Relaxed surfaces of ErIrGe (Pnma)

Miller indices refer to the conventional cell with roughly a = 6.8 Å, b = 4.3 Å, c = 7.5 Å. A slab's termination, or an adsorbate's site, needn't be the most stable one. Unless it was free, the lattice is the bulk crystal's, which may come from another functional.

A (101) slab (12 Er, 12 Ge and 12 Ir atoms), relaxed in r2SCAN:
36
Lattice="4.3403 0 0 0 10.0948 0 0 0 28.478" pbc="T T F"
Ge 3.255 2.26 7.8
Er 1.085 4.343 7.827
Er 3.255 9.386 7.769
Ge 3.255 6.35 8.435
Ir 1.085 7.388 8.384
Ir 1.085 1.316 8.477
Ir 3.255 4.101 9.678
Ge 1.085 9.355 9.897
Ir 3.255 8.195 10.338
Ge 1.085 3.077 10.565
Er 3.255 1.089 10.757
Er 1.085 6.102 10.763
Er 3.255 3.921 12.641
Ge 3.255 7.018 12.639
Ir 1.085 1.877 12.813
Er 1.085 9.066 12.811
Ge 3.255 0.891 13.815
Ir 1.085 6.253 13.754
Ge 1.085 3.771 14.663
Ir 3.255 8.503 14.724
Ir 3.255 2.784 15.665
Er 3.255 5.69 15.667
Er 1.085 0.741 15.837
Ge 1.085 7.738 15.839
Er 1.085 3.572 17.721
Er 3.255 8.654 17.715
Ge 3.255 1.585 17.913
Ir 1.085 6.561 18.14
Ge 3.255 5.402 18.581
Ir 1.085 0.561 18.8
Ir 3.255 3.345 20.001
Ge 1.085 8.407 20.043
Ir 3.255 7.369 20.094
Er 3.255 0.318 20.651
Ge 1.085 2.402 20.678
Er 1.085 5.37 20.709

A (100) slab (16 Er, 16 Ge and 16 Ir atoms), relaxed in r2SCAN:
48
Lattice="4.3403 0 0 0 14.8119 0 0 0 29.1617" pbc="T T F"
Er 3.255 8.967 7.915
Er 1.085 5.657 7.991
Ge 1.085 2.918 9.022
Ge 1.085 10.619 8.995
Ir 3.255 4.339 9.189
Ir 3.255 11.72 9.296
Ir 1.085 8.099 9.458
Ge 3.255 14.218 9.676
Ir 1.085 0.574 9.907
Ge 3.255 6.747 9.905
Er 3.255 2.148 11.018
Er 3.255 9.648 11.112
Er 1.085 12.667 11.19
Er 1.085 5.165 11.265
Ge 1.085 8.039 12.347
Ge 1.085 0.652 12.429
Ir 3.255 6.752 12.511
Ir 3.255 14.157 12.698
Ir 1.085 10.46 13.127
Ir 1.085 3.052 13.192
Ge 3.255 4.333 13.315
Ge 3.255 11.73 13.367
Er 3.255 1.486 14.505
Er 3.255 8.876 14.507
Er 1.085 5.92 14.656
Er 1.085 13.342 14.655
Ge 1.085 3.073 15.846
Ge 1.085 10.488 15.795
Ir 3.255 4.354 15.97
Ir 3.255 11.758 16.035
Ir 1.085 8.06 16.464
Ir 1.085 0.654 16.65
Ge 3.255 6.754 16.733
Ge 3.255 14.179 16.815
Er 3.255 2.241 17.896
Er 3.255 9.551 17.972
Er 1.085 5.258 18.144
Er 1.085 12.57 18.05
Ge 1.085 0.659 19.256
Ir 3.255 6.832 19.255
Ge 1.085 8 19.485
Ir 3.255 14.119 19.704
Ir 1.085 10.498 19.866
Ir 1.085 3.067 19.973
Ge 3.255 4.488 20.14
Ge 3.255 11.599 20.166
Er 3.255 1.749 21.171
Er 1.085 13.251 21.247

A (201) slab (16 Er, 16 Ge and 16 Ir atoms), relaxed in r2SCAN:
48
Lattice="4.3403 0 0 0 16.3232 0 0 0 27.4279" pbc="T T F"
Ge 3.255 3.14 7.462
Er 1.085 5.291 8.209
Ge 1.085 16.256 8.3
Ir 1.085 2.467 8.432
Er 1.085 13.298 8.438
Ir 3.255 14.947 9.018
Ge 3.255 6.822 9.563
Ir 1.085 7.87 9.725
Er 3.255 9.978 9.72
Ir 3.255 4.282 9.83
Er 3.255 1.233 9.919
Ge 3.255 12.976 10.572
Ge 1.085 3.206 10.747
Ir 1.085 11.726 10.88
Er 1.085 14.962 11.26
Er 1.085 6.046 11.698
Ge 1.085 9.347 11.711
Ir 3.255 8.127 11.926
Ir 1.085 1.401 12.556
Ge 3.255 0.186 12.726
Er 3.255 3.495 12.754
Er 3.255 10.967 12.957
Ir 3.255 14.016 13.037
Ge 1.085 12.849 13.56
Ge 3.255 6.357 13.868
Ir 1.085 5.19 14.391
Er 1.085 8.239 14.471
Ge 1.085 2.697 14.702
Er 1.085 15.711 14.674
Ir 3.255 1.482 14.871
Ir 1.085 11.079 15.501
Ge 3.255 9.859 15.717
Er 3.255 13.16 15.73
Er 3.255 4.244 16.168
Ir 3.255 7.48 16.547
Ge 3.255 16 16.681
Ge 1.085 6.23 16.856
Er 1.085 1.65 17.509
Ir 1.085 14.925 17.598
Er 1.085 9.228 17.708
Ir 3.255 11.336 17.703
Ge 1.085 12.384 17.865
Ir 1.085 4.259 18.409
Ir 3.255 0.416 18.995
Er 3.255 5.908 18.99
Ge 3.255 2.95 19.128
Er 3.255 13.916 19.219
Ge 1.085 16.066 19.966

A (210) slab (16 Er, 16 Ge and 16 Ir atoms), relaxed in r2SCAN with the first 20 atoms held:
48
Lattice="7.4059 0 0 0 11.0639 0 0 0 25.1794" pbc="T T F"
Er 1.485 0.801 10.635
Er 2.218 6.333 10.635
Ge 3.073 3.334 10.931
Ge 0.63 8.865 10.931
Ge 4.333 0.072 11.558
Ge 6.776 5.604 11.558
Er 5.921 2.604 11.853
Er 5.188 8.136 11.853
Ir 4.363 5.13 12.157
Ir 6.746 10.662 12.157
Ir 3.043 1.681 13.022
Ir 0.66 7.213 13.022
Er 1.485 4.206 13.326
Er 2.218 9.738 13.326
Ge 0.63 1.207 13.622
Ge 3.073 6.739 13.622
Ge 4.333 3.477 14.249
Ge 6.776 9.009 14.249
Er 5.188 0.478 14.544
Er 5.921 6.01 14.544
Ir 0.842 0.424 8.016
Er 2.11 2.985 8.029
Ir 2.861 5.956 8.016
Er 1.593 8.517 8.029
Ge 0.49 5.516 8.206
Ge 3.213 11.048 8.206
Ge 6.692 2.132 8.832
Ge 4.417 7.664 8.832
Er 5.171 4.763 9.199
Er 5.938 10.295 9.199
Ir 4.345 1.802 9.421
Ir 6.764 7.334 9.421
Ir 0.604 3.779 10.285
Ir 3.099 9.311 10.285
Ir 6.802 3.032 14.895
Ir 4.307 8.564 14.895
Ir 3.061 5.009 15.759
Ir 0.642 10.541 15.759
Er 2.235 2.048 15.98
Er 1.468 7.58 15.98
Ge 0.714 4.679 16.347
Ge 2.989 10.211 16.347
Ge 6.916 1.295 16.973
Ge 4.193 6.826 16.973
Ir 4.545 0.855 17.163
Er 5.296 3.825 17.15
Ir 6.564 6.387 17.163
Er 5.813 9.357 17.15
